Relaxed structures: Fddd TiSi2(010) on Cmcm Pd3Te2(110)

8 cells of TiSi2(010) on 3 of Pd3Te2(110), with [30-1] along [001]; the film is strained by +2.2% and −4.6% in the plane and +0.4% along its normal. The learned potential PET-MAD placed the film on the substrate, for up to three pairs of terminations. DFT then relaxed up to 6 Å on each side of the interface, with the rest of the substrate held and the rest of the film rigid, and the same atoms of each slab alone.

The interface (Pd72Si96Te48Ti48), relaxed in r2SCAN+rVV10:
264
Lattice="0 7.9694 0 -19.9036 0 0 0 0 40.32" pbc="T T F"
Te -19.043 5.971 6.849
Te -12.409 5.971 6.849
Te -5.774 5.971 6.849
Pd -18.141 0.366 7.759
Pd -11.507 0.366 7.759
Pd -4.872 0.366 7.759
Pd -18.138 3.609 7.764
Pd -11.504 3.609 7.764
Pd -4.869 3.609 7.764
Pd -16.603 5.973 7.966
Pd -9.968 5.973 7.966
Pd -3.334 5.973 7.966
Pd -15.841 1.99 8.197
Pd -9.206 1.99 8.197
Pd -2.572 1.99 8.197
Pd -14.159 4.554 8.468
Pd -7.524 4.554 8.468
Pd -0.89 4.554 8.468
Pd -14.157 7.394 8.468
Pd -7.523 7.394 8.468
Pd -0.888 7.394 8.468
Te -19.9 1.989 8.687
Te -13.265 1.989 8.687
Te -6.631 1.989 8.687
Te -16.483 4.018 9.739
Te -9.849 4.018 9.739
Te -3.214 4.018 9.739
Te -16.485 7.932 9.735
Te -9.85 7.932 9.735
Te -3.216 7.932 9.735
Te -13.409 5.975 10.655
Te -6.775 5.975 10.655
Te -0.14 5.975 10.655
Pd -19.068 0.554 10.949
Pd -12.434 0.554 10.949
Pd -5.799 0.554 10.949
Pd -19.064 3.426 10.946
Pd -12.43 3.426 10.946
Pd -5.795 3.426 10.946
Pd -17.496 5.976 11.44
Pd -10.862 5.976 11.44
Pd -4.227 5.976 11.44
Pd -16.666 1.991 11.669
Pd -10.032 1.991 11.669
Pd -3.397 1.991 11.669
Pd -15.091 4.525 12.175
Pd -8.456 4.525 12.175
Pd -1.822 4.525 12.175
Pd -15.091 7.429 12.175
Pd -8.456 7.429 12.175
Pd -1.822 7.429 12.175
Te -14.147 1.992 12.463
Te -7.512 1.992 12.463
Te -0.878 1.992 12.463
Te -17.64 0 13.422
Te -11.006 0 13.422
Te -4.371 0 13.422
Te -17.64 3.985 13.422
Te -11.006 3.985 13.422
Te -4.371 3.985 13.422
Te -14.499 5.977 14.381
Te -7.865 5.977 14.381
Te -1.23 5.977 14.381
Pd -13.556 0.54 14.669
Pd -6.921 0.54 14.669
Pd -0.286 0.54 14.669
Pd -13.556 3.445 14.669
Pd -6.921 3.445 14.669
Pd -0.286 3.445 14.669
Pd -18.61 5.977 15.152
Pd -11.975 5.977 15.152
Pd -5.341 5.977 15.152
Pd -17.803 1.992 15.398
Pd -11.168 1.992 15.398
Pd -4.534 1.992 15.398
Pd -16.252 4.518 15.919
Pd -9.595 4.537 15.904
Pd -16.261 7.414 15.918
Pd -9.655 7.411 15.957
Te -8.648 1.955 16.131
Pd -2.966 4.562 16.052
Pd -2.987 7.399 16.08
Te -15.282 1.973 16.172
Te -2.015 1.987 16.183
Te -18.803 3.989 17.005
Te -12.112 4.019 16.992
Te -18.806 7.949 16.999
Te -12.184 7.965 17.027
Te -5.508 0.064 17.123
Te -5.458 3.977 17.066
Pd -7.971 3.504 18.134
Pd -14.566 3.588 18.189
Te -15.849 5.979 18.152
Te -9.159 6.009 18.168
Pd -1.29 0.481 18.292
Pd -1.28 3.489 18.283
Pd -14.875 0.612 18.429
Pd -8.079 0.603 18.396
Te -2.558 5.984 18.372
Pd -19.767 5.937 18.72
Pd -6.486 6.053 18.674
Pd -12.407 1.934 18.818
Pd -13.224 6.191 18.762
Pd -18.807 1.938 18.892
Pd -5.554 1.941 19.105
Te -10.049 1.815 19.9
Te -3.025 2.098 19.917
Te -16.389 2.485 19.858
Pd -17.329 5.135 20.238
Pd -10.839 5.391 20.192
Te -13.079 4.072 20.457
Te -7.251 4.154 20.559
Te -19.71 3.874 20.737
Pd -4.699 7.529 20.72
Te -19.871 7.871 20.713
Te -7.309 7.935 20.895
Pd -11.893 0.075 20.981
Pd -4.694 3.929 20.994
Te -14.525 7.74 20.982
Pd -17.254 7.847 21.051
Si -5.698 5.841 22.131
Si -3.347 0.782 22.237
Si -13.172 1.997 22.199
Si -15.876 5.174 22.158
Si -0.976 5.768 22.236
Si -10.624 6.403 22.238
Si -18.224 1.735 22.369
Si -8.233 2.471 22.369
Ti -15.727 1.829 22.641
Ti -13.29 5.83 22.639
Ti -10.671 1.814 22.704
Ti -5.787 1.77 22.659
Ti -0.833 1.876 22.696
Ti -18.337 5.825 22.732
Ti -8.219 5.82 22.69
Ti -3.32 5.943 22.797
Si -4.524 3.812 23.446
Si -9.632 3.923 23.624
Si -16.974 7.788 23.577
Si -12.047 7.838 23.64
Si -14.507 3.818 23.664
Si -7.053 7.825 23.735
Si -19.486 3.803 23.754
Si -1.917 7.798 23.761
Si -17.029 3.815 23.915
Si -12.023 3.821 23.875
Si -2.087 3.872 23.918
Si -19.436 7.849 24.038
Si -14.509 7.819 23.993
Si -9.508 7.805 23.977
Si -6.99 3.796 24.057
Si -4.604 7.817 24.147
Ti -3.301 1.859 24.819
Ti -5.785 5.805 24.838
Ti -13.254 1.832 24.896
Ti -8.283 1.819 24.927
Ti -15.761 5.828 24.863
Ti -10.792 5.816 24.897
Ti -0.802 5.828 24.9
Ti -18.22 1.844 24.968
Si -15.734 1.838 25.477
Si -10.771 1.848 25.482
Si -5.777 1.835 25.495
Si -0.828 1.857 25.482
Si -18.228 5.818 25.504
Si -13.272 5.82 25.459
Si -8.275 5.812 25.48
Si -3.309 5.826 25.522
Si -14.509 3.836 26.223
Si -9.528 3.832 26.229
Si -4.546 3.828 26.204
Si -16.98 7.815 26.221
Si -12.018 7.813 26.236
Si -19.479 3.838 26.272
Si -7.027 7.802 26.262
Si -2.078 7.836 26.269
Ti -16.985 3.832 26.789
Ti -12.019 3.836 26.766
Ti -7.04 3.825 26.795
Ti -2.068 3.836 26.78
Ti -19.48 7.827 26.795
Ti -14.497 7.815 26.792
Ti -9.525 7.814 26.778
Ti -4.546 7.819 26.841
Si -18.23 1.841 27.669
Si -13.255 1.841 27.669
Si -8.279 1.841 27.669
Si -3.303 1.841 27.669
Si -15.743 5.825 27.669
Si -10.767 5.825 27.669
Si -5.791 5.825 27.669
Si -0.815 5.825 27.669
Si -15.745 1.84 28.182
Si -10.769 1.84 28.182
Si -5.793 1.84 28.182
Si -0.817 1.84 28.182
Si -18.233 5.825 28.182
Si -13.257 5.825 28.182
Si -8.281 5.825 28.182
Si -3.305 5.825 28.182
Ti -19.477 3.833 29.006
Ti -14.501 3.833 29.006
Ti -9.525 3.833 29.006
Ti -4.549 3.833 29.006
Ti -16.989 7.818 29.006
Ti -12.013 7.818 29.006
Ti -7.037 7.818 29.006
Ti -2.061 7.818 29.006
Si -16.991 3.831 29.576
Si -12.015 3.831 29.576
Si -7.04 3.831 29.576
Si -2.064 3.831 29.576
Si -19.479 7.815 29.576
Si -14.504 7.815 29.576
Si -9.528 7.815 29.576
Si -4.552 7.815 29.576
Si -18.235 1.834 30.319
Si -13.259 1.834 30.319
Si -8.283 1.834 30.319
Si -3.308 1.834 30.319
Si -15.747 5.818 30.319
Si -10.771 5.818 30.319
Si -5.795 5.818 30.319
Si -0.82 5.818 30.319
Ti -15.741 1.833 30.948
Ti -10.765 1.833 30.948
Ti -5.79 1.833 30.948
Ti -0.814 1.833 30.948
Ti -18.229 5.817 30.948
Ti -13.254 5.817 30.948
Ti -8.278 5.817 30.948
Ti -3.302 5.817 30.948
Si -19.495 3.826 31.8
Si -14.519 3.826 31.8
Si -9.543 3.826 31.8
Si -4.567 3.826 31.8
Si -17.007 7.811 31.8
Si -12.031 7.811 31.8
Si -7.055 7.811 31.8
Si -2.079 7.811 31.8
Si -16.905 3.816 32.056
Si -11.93 3.816 32.056
Si -6.954 3.816 32.056
Si -1.978 3.816 32.056
Si -19.393 7.8 32.056
Si -14.418 7.8 32.056
Si -9.442 7.8 32.056
Si -4.466 7.8 32.056
Ti -18.254 1.87 33.087
Ti -13.278 1.87 33.087
Ti -8.302 1.87 33.087
Ti -3.326 1.87 33.087
Ti -15.766 5.854 33.087
Ti -10.79 5.854 33.087
Ti -5.814 5.854 33.087
Ti -0.838 5.854 33.087
Si -15.815 0.878 33.623
Si -10.839 0.878 33.623
Si -5.863 0.878 33.623
Si -0.887 0.878 33.623
Si -18.303 4.863 33.623
Si -13.327 4.863 33.623
Si -8.351 4.863 33.623
Si -3.375 4.863 33.623
